Relaxed structures: Zn0.5625Cd0.4375Se/MgSe on Zn0.75Cd0.25Se(001)

Each layer is strained to the substrate's lattice, and an alloy is one quasirandom cell.

Bulk MgSe, strained in its (001) plane (MgSe), relaxed in r2SCAN+rVV10:
{"group": "I-4m2", "cell": {"a": 4.076, "c": 6.146}, "sites": [["Mg", "2d", 0, 0.5, 0.75], ["Se", "2b", 0, 0, 0.5]]}

A superlattice of the two layers (11 Cd, 24 Mg, 48 Se and 13 Zn atoms), relaxed in r2SCAN:
96
Lattice="8.1515 0 0 0 8.1515 0 0 0 36.3092" pbc="T T T"
Zn 0.022 0.019 0.629
Zn 4.05 0.024 0.617
Zn 0.027 4.051 0.682
Cd 4.045 4.061 0.675
Se 6.106 0.005 1.948
Se 2.041 0.091 2.043
Se 6.219 4.084 2.135
Se 1.931 3.969 2.234
Zn 2.017 1.96 3.642
Cd 6.118 1.975 3.686
Cd 2.024 6.172 3.671
Cd 6.126 6.191 3.686
Se 0.121 1.905 5.185
Se 3.943 1.922 5.164
Se 0.003 6.22 5.339
Se 4.07 6.223 5.317
Cd 0.049 4.015 6.747
Cd 4.024 4.024 6.745
Zn 0.035 0.037 6.759
Zn 4.025 0.045 6.757
Se 6.117 0.126 8.081
Se 2.019 0.009 8.215
Se 6.113 3.962 8.32
Se 2.036 4.082 8.454
Zn 2.017 1.977 9.705
Zn 6.139 1.968 9.7
Zn 2.014 6.19 9.709
Cd 6.147 6.193 9.697
Se 4.078 1.9 11.03
Se 0.004 2.003 11.126
Se 3.965 6.242 11.157
Se 0.119 6.13 11.255
Zn 0.036 0.033 12.601
Zn 4.033 0.041 12.603
Zn 0.047 4.026 12.553
Cd 4.034 4.029 12.554
Se 6.11 0.01 13.908
Se 2.035 0.123 14.046
Se 6.227 4.071 13.977
Se 1.93 3.95 14.119
Zn 2.012 2.016 15.612
Cd 6.128 2.018 15.604
Cd 2.02 6.133 15.574
Cd 6.136 6.139 15.578
Se 3.966 2.038 17.106
Se 0.103 2.019 17.152
Se 4.079 6.114 17.207
Se 0.001 6.122 17.253
Mg 0.018 0.021 18.726
Mg 4.057 0.025 18.683
Mg 0.019 4.047 18.698
Mg 4.058 4.051 18.679
Se 6.101 0.02 20.213
Se 2.044 4.068 20.239
Se 6.109 4.054 20.199
Se 2.051 0.007 20.252
Mg 6.111 6.11 21.722
Mg 2.042 2.04 21.775
Mg 6.111 2.041 21.76
Mg 2.042 6.111 21.759
Se 4.081 2.04 23.296
Se 8.148 2.04 23.291
Se 4.087 6.113 23.276
Se 8.141 6.113 23.271
Mg 4.079 4.082 24.813
Mg 8.15 4.082 24.811
Mg 4.079 8.147 24.811
Mg 8.15 8.148 24.81
Se 2.039 0 26.34
Se 6.114 0.001 26.343
Se 2.04 4.078 26.338
Se 6.113 4.078 26.342
Mg 2.043 2.041 27.869
Mg 6.11 2.041 27.869
Mg 2.043 6.114 27.869
Mg 6.11 6.114 27.868
Se -0.001 2.048 29.392
Se 4.078 2.041 29.41
Se 0 6.106 29.387
Se 4.078 6.113 29.405
Mg 4.082 4.081 30.943
Mg 8.147 4.081 30.93
Mg 8.148 8.15 30.898
Mg 4.082 8.15 30.937
Se 2.018 8.147 32.433
Se 2.032 4.083 32.462
Se 6.121 4.09 32.482
Se 6.137 8.14 32.454
Mg 2.01 2.028 33.961
Mg 6.144 2.028 33.976
Mg 2.011 6.128 33.984
Mg 6.147 6.127 34.025
Se 4.07 1.946 35.429
Se 0.008 2.054 35.546
Se 4.058 6.211 35.473
Se 0.027 6.096 35.592
